Relaxed structures: P-3m1 PtSe2(0001) on I4/mmm Ba2PbO4(101)

10 cells of PtSe2(0001) on 4 of Ba2PbO4(101), with [11-20] along [11-1]; the film is strained by +2.3% and −2.6% in the plane and +0.5% along its normal. The learned potential PET-MAD placed the film on the substrate, for up to three pairs of terminations. DFT then relaxed up to 6 Å on each side of the interface, with the rest of the substrate held and the rest of the film rigid, and the same atoms of each slab alone.

The interface (40 Ba, 80 O, 20 Pb, 30 Pt and 60 Se atoms), relaxed in r2SCAN+rVV10:
230
Lattice="-2.1552 6.9642 0 -15.0861 -6.9642 0 0 0 50.4" pbc="T T F"
O -15.062 -0.725 7.318
O -6.442 -0.725 7.318
Ba -14.867 -6.192 8.053
Ba -13.138 0.79 8.084
Ba -8.401 0.772 8.053
Ba -4.517 0.79 8.084
O -15.065 -3.899 9.004
O -10.785 -3.861 9.021
O -8.599 3.065 9.004
O -4.319 3.103 9.021
Pb -15.072 -1.78 9.131
Pb -6.451 -1.78 9.131
O -10.754 0.337 9.099
O -2.133 0.337 9.099
Pb -10.776 -1.792 9.323
Pb -4.31 5.172 9.323
O -8.631 -1.627 9.455
O -12.908 -1.545 9.45
O -4.287 -1.545 9.45
O -2.166 5.337 9.455
O -15.095 0.401 9.992
O -6.474 0.401 9.992
Ba -10.7 2.81 10.695
Ba -2.079 2.81 10.695
Ba -12.974 -4.124 10.834
Ba -6.509 2.84 10.834
O -15.099 -2.242 11.367
O -6.478 -2.241 11.367
O -10.781 -1.982 11.445
O -4.316 4.982 11.445
Ba -13.042 -0.493 11.998
Ba -8.517 -0.513 12
Ba -4.422 -0.493 11.998
Ba -2.051 6.451 12
O -12.93 1.988 12.699
O -4.309 1.988 12.699
O -15.094 -5.015 12.75
O -8.629 1.949 12.75
Pb -15.086 -2.963 13.422
O -12.931 -2.963 13.422
Pb -10.776 -2.963 13.422
O -8.621 -2.963 13.422
Pb -6.466 -2.963 13.422
O -6.466 4.002 13.422
Pb -4.31 4.002 13.422
O -2.155 4.002 13.422
O -15.086 -0.908 14.09
O -10.776 -0.908 14.09
O -6.466 -0.908 14.09
O -2.155 -0.908 14.09
Ba -12.931 -5.453 14.878
Ba -10.776 1.512 14.878
Ba -6.466 1.511 14.878
Ba -2.155 1.512 14.878
O -15.086 -3.629 15.471
O -10.776 -3.629 15.471
O -8.621 3.335 15.471
O -4.31 3.335 15.471
Ba -12.931 -1.806 16.064
Ba -8.621 -1.806 16.064
Ba -4.31 -1.806 16.064
Ba -2.155 5.158 16.064
O -15.086 -6.351 16.852
O -12.931 0.613 16.852
O -8.621 0.613 16.852
O -4.31 0.613 16.852
Pb -15.086 -4.296 17.52
O -12.931 -4.297 17.52
Pb -10.776 -4.296 17.52
O -10.776 2.668 17.52
Pb -8.621 2.668 17.52
O -6.466 2.668 17.52
Pb -4.31 2.668 17.52
O -2.155 2.668 17.52
O -15.086 -2.242 18.189
O -10.776 -2.242 18.189
O -6.465 -2.242 18.189
O -4.31 4.723 18.189
Ba -15.086 0.178 18.976
Ba -10.776 0.178 18.976
Ba -6.466 0.178 18.976
Ba -2.155 0.178 18.976
O -15.086 -4.963 19.57
O -10.776 -4.963 19.57
O -8.621 2.001 19.57
O -4.31 2.001 19.57
Ba -12.931 -3.14 20.163
Ba -8.621 -3.14 20.163
Ba -6.466 3.824 20.163
Ba -2.155 3.824 20.163
O -12.931 -0.721 20.95
O -8.621 -0.721 20.95
O -4.31 -0.721 20.95
O -2.155 6.243 20.95
Pb -15.086 -5.63 21.619
O -12.931 -5.63 21.619
Pb -12.931 1.334 21.619
O -10.776 1.334 21.619
Pb -8.621 1.334 21.619
O -6.466 1.334 21.619
Pb -4.31 1.334 21.619
O -2.155 1.334 21.619
O -15.069 -3.598 22.31
O -10.775 -3.582 22.3
O -8.646 3.371 22.3
O -4.3 3.404 22.258
Ba -15.03 -1.128 23.024
Ba -10.829 -1.118 23.043
Ba -6.381 -1.115 23.075
Ba -4.423 5.86 23.071
O -15.047 -6.559 23.593
O -12.923 0.541 23.64
O -8.697 0.454 23.601
O -4.313 0.622 23.658
Ba -12.909 -4.466 24.22
Ba -6.451 2.536 24.208
Ba -10.805 2.528 24.255
Ba -2.26 2.544 24.294
O -4.349 -1.966 25.039
O -12.917 -2.018 25.211
O -8.659 -1.971 25.558
O -6.531 -0.002 25.591
O -2.157 0.065 25.601
Pb -15.106 -6.795 25.704
O -15.102 -0.08 25.67
O -10.787 -0.05 25.718
Pb -8.644 0.194 25.71
O -2.214 4.993 25.671
Pb -12.945 0.106 25.822
O -15.061 -4.723 25.914
Pb -4.354 0.213 25.899
O -8.657 2.268 25.937
O -10.791 -4.758 25.973
O -4.379 2.328 25.951
Ba -6.367 -2.374 26.924
Ba -15.048 -2.486 26.965
Ba -10.808 -2.516 26.971
Ba -4.554 4.615 26.97
O -4.391 -0.797 27.73
O -12.964 -1.091 27.963
Se -12.357 -1.379 29.683
Se -11.233 -4.921 29.781
Se -8.583 -2.095 29.787
Se -2.317 -0.087 29.822
Se -6 0.641 29.788
Se -9.614 1.382 29.789
Se -7.038 4.047 29.835
Se -14.903 -4.312 29.861
Se -15.976 -0.775 29.858
Se -3.384 3.375 29.871
Pt -9.146 -4.201 31.061
Pt -12.838 -3.545 31.106
Pt -6.508 -1.455 31.099
Pt -10.162 -0.673 31.108
Pt -13.89 -0.047 31.114
Pt -3.949 1.295 31.133
Pt -0.314 0.602 31.201
Pt -7.59 2.017 31.161
Pt -1.374 4.098 31.187
Pt -5.006 4.791 31.151
Se -10.792 -2.761 32.312
Se -11.809 0.67 32.343
Se -14.384 -2.135 32.42
Se -4.486 -0.78 32.412
Se -9.262 3.439 32.408
Se -13.327 -5.679 32.522
Se -8.02 -0.044 32.485
Se -1.911 2 32.48
Se -5.543 2.696 32.45
Se -2.989 5.494 32.486
Se -11.374 -4.942 35.187
Se -15.038 -4.246 35.187
Se -8.788 -2.157 35.187
Se -12.452 -1.46 35.187
Se -16.116 -0.764 35.187
Se -2.538 -0.068 35.187
Se -6.202 0.629 35.187
Se -9.866 1.325 35.187
Se -3.616 3.415 35.187
Se -7.279 4.111 35.187
Pt -9.318 -4.242 36.496
Pt -12.982 -3.545 36.496
Pt -6.731 -1.456 36.496
Pt -10.395 -0.76 36.496
Pt -14.059 -0.063 36.496
Pt -0.482 0.633 36.496
Pt -4.145 1.33 36.496
Pt -7.809 2.026 36.496
Pt -1.559 4.115 36.496
Pt -5.223 4.812 36.496
Se -13.511 -5.631 37.804
Se -10.925 -2.845 37.804
Se -14.588 -2.148 37.804
Se -4.675 -0.756 37.804
Se -8.338 -0.059 37.804
Se -12.002 0.637 37.804
Se -2.088 2.03 37.804
Se -5.752 2.727 37.804
Se -9.416 3.423 37.804
Se -3.166 5.512 37.804
Se -11.526 -4.92 40.508
Se -15.19 -4.223 40.508
Se -8.94 -2.134 40.508
Se -12.604 -1.437 40.508
Se -16.268 -0.741 40.508
Se -2.69 -0.045 40.508
Se -6.354 0.652 40.508
Se -10.018 1.348 40.508
Se -3.768 3.438 40.508
Se -7.432 4.134 40.508
Pt -9.475 -4.218 41.799
Pt -13.139 -3.521 41.799
Pt -6.889 -1.432 41.799
Pt -10.552 -0.735 41.799
Pt -14.216 -0.039 41.799
Pt -0.639 0.657 41.799
Pt -4.302 1.354 41.799
Pt -7.966 2.05 41.799
Pt -1.716 4.14 41.799
Pt -5.38 4.836 41.799
Se -13.673 -5.607 43.112
Se -11.087 -2.821 43.112
Se -14.75 -2.125 43.112
Se -4.837 -0.732 43.112
Se -8.5 -0.035 43.112
Se -12.164 0.661 43.112
Se -2.251 2.054 43.112
Se -5.914 2.75 43.112
Se -9.578 3.447 43.112
Se -3.328 5.536 43.112

The strained slab of P-3m1 PtSe2(0001) alone (30 Pt and 60 Se atoms), relaxed in r2SCAN+rVV10:
90
Lattice="-2.1552 6.9642 0 -15.0861 -6.9642 0 0 0 26.88" pbc="T T F"
Se -11.25 -4.98 6.826
Se -14.915 -4.284 6.826
Se -8.665 -2.193 6.824
Se -12.329 -1.498 6.827
Se -15.994 -0.801 6.824
Se -2.415 -0.105 6.824
Se -6.078 0.592 6.825
Se -9.742 1.288 6.825
Se -3.493 3.377 6.825
Se -7.157 4.074 6.825
Pt -12.863 -3.583 8.138
Pt -6.612 -1.492 8.138
Pt -10.276 -0.796 8.137
Pt -13.942 -0.1 8.137
Pt -0.363 0.596 8.138
Pt -4.025 1.293 8.138
Pt -7.69 1.989 8.138
Pt -11.353 2.687 8.138
Pt -1.44 4.079 8.138
Pt -5.104 4.775 8.138
Se -13.4 -5.667 9.431
Se -10.812 -2.88 9.43
Se -14.476 -2.185 9.431
Se -4.563 -0.792 9.43
Se -8.227 -0.095 9.431
Se -11.891 0.602 9.429
Se -1.976 1.995 9.431
Se -5.64 2.691 9.43
Se -9.303 3.387 9.431
Se -3.055 5.476 9.431
Se -11.412 -4.943 12.131
Se -15.075 -4.247 12.131
Se -8.825 -2.158 12.131
Se -12.489 -1.461 12.131
Se -16.153 -0.765 12.131
Se -2.576 -0.069 12.131
Se -6.239 0.628 12.131
Se -9.903 1.324 12.131
Se -3.653 3.414 12.131
Se -7.317 4.11 12.131
Pt -9.355 -4.243 13.439
Pt -13.019 -3.546 13.439
Pt -6.769 -1.457 13.439
Pt -10.433 -0.76 13.439
Pt -14.097 -0.064 13.439
Pt -0.519 0.632 13.439
Pt -4.183 1.329 13.439
Pt -7.847 2.025 13.439
Pt -1.597 4.114 13.439
Pt -5.26 4.811 13.439
Se -13.548 -5.631 14.748
Se -10.962 -2.846 14.748
Se -14.626 -2.149 14.748
Se -4.712 -0.757 14.748
Se -8.376 -0.06 14.748
Se -12.04 0.636 14.748
Se -2.126 2.029 14.748
Se -5.79 2.726 14.748
Se -9.453 3.422 14.748
Se -3.204 5.511 14.748
Se -11.564 -4.92 17.451
Se -15.228 -4.224 17.451
Se -8.978 -2.135 17.451
Se -12.641 -1.438 17.451
Se -16.305 -0.742 17.451
Se -2.728 -0.045 17.451
Se -6.391 0.651 17.451
Se -10.055 1.347 17.451
Se -3.805 3.437 17.451
Se -7.469 4.133 17.451
Pt -9.512 -4.218 18.742
Pt -13.176 -3.522 18.742
Pt -6.926 -1.433 18.742
Pt -10.59 -0.736 18.742
Pt -14.254 -0.04 18.742
Pt -0.676 0.657 18.742
Pt -4.34 1.353 18.742
Pt -8.004 2.049 18.742
Pt -1.754 4.139 18.742
Pt -5.418 4.835 18.742
Se -13.71 -5.608 20.056
Se -11.124 -2.822 20.056
Se -14.788 -2.126 20.056
Se -4.874 -0.733 20.056
Se -8.538 -0.036 20.056
Se -12.202 0.66 20.056
Se -2.288 2.053 20.056
Se -5.952 2.75 20.056
Se -9.616 3.446 20.056
Se -3.366 5.535 20.056
